Relaxed surfaces of TaNaO2Ti2C2 (R-3m)

Miller indices refer to the conventional cell with roughly a = 3.1 Å, c = 30.8 Å. A slab's termination, or an adsorbate's site, needn't be the most stable one. Unless it was free, the lattice is the bulk crystal's, which may come from another functional.

A (0001) slab with H added as an adsorbate (C8HNa4O8Ta4Ti8), relaxed in r2SCAN with the first 18 atoms held:
33
Lattice="3.0721 5.3211 0 -3.0721 5.3211 0 0 0 25.3184" pbc="T T F"
Na 0 5.302 6.335
Na 0 10.623 6.335
O 0 3.58 7.843
O -1.536 6.171 7.775
O 1.536 6.171 7.775
O 0 8.901 7.843
Ti 0 1.801 8.876
Ti -1.536 4.417 8.924
Ti 1.536 4.417 8.924
Ti 0 7.122 8.876
C 0 0.01 10.094
C 0 5.331 10.094
C -1.536 7.972 10.081
C 1.536 7.972 10.081
Ta 0 3.547 11.409
Ta -1.536 6.208 11.409
Ta 1.536 6.208 11.409
Ta 0 8.868 11.409
C 0 1.766 12.723
C -1.536 4.442 12.735
C 1.536 4.442 12.736
C 0 7.087 12.723
Ti -1.536 2.67 13.935
Ti 1.536 2.673 13.931
Ti -0.003 5.305 13.967
Ti 0.003 10.626 13.967
O -0.004 3.515 14.947
O 0.004 8.837 14.947
O -1.536 6.235 14.977
O 1.536 6.253 15.02
Na 0.052 1.804 16.712
Na -0.052 7.125 16.712
H -1.536 7.364 18.072

A (0001) slab with H added as an adsorbate (C8HNa4O8Ta4Ti8), relaxed in r2SCAN with the first 18 atoms held:
33
Lattice="3.0721 5.3211 0 -3.0721 5.3211 0 0 0 25.3184" pbc="T T F"
Na 0 5.302 6.335
Na 0 10.623 6.335
O 0 3.58 7.843
O -1.536 6.171 7.775
O 1.536 6.171 7.775
O 0 8.901 7.843
Ti 0 1.801 8.876
Ti -1.536 4.417 8.924
Ti 1.536 4.417 8.924
Ti 0 7.122 8.876
C 0 0.01 10.094
C 0 5.331 10.094
C -1.536 7.972 10.081
C 1.536 7.972 10.081
Ta 0 3.547 11.409
Ta -1.536 6.208 11.409
Ta 1.536 6.208 11.409
Ta 0 8.868 11.409
C 0 1.773 12.723
C -1.542 4.432 12.736
C 1.542 4.432 12.736
C 0 7.102 12.734
Ti 0 0.055 13.889
Ti -1.489 2.634 13.89
Ti 1.489 2.634 13.89
Ti 0 5.323 13.851
O 0 3.541 15.035
O -1.541 6.213 15.037
O 1.541 6.213 15.037
O 0 8.869 15.076
H 0 8.869 16.042
Na 0 1.775 16.527
Na 0 5.323 16.627
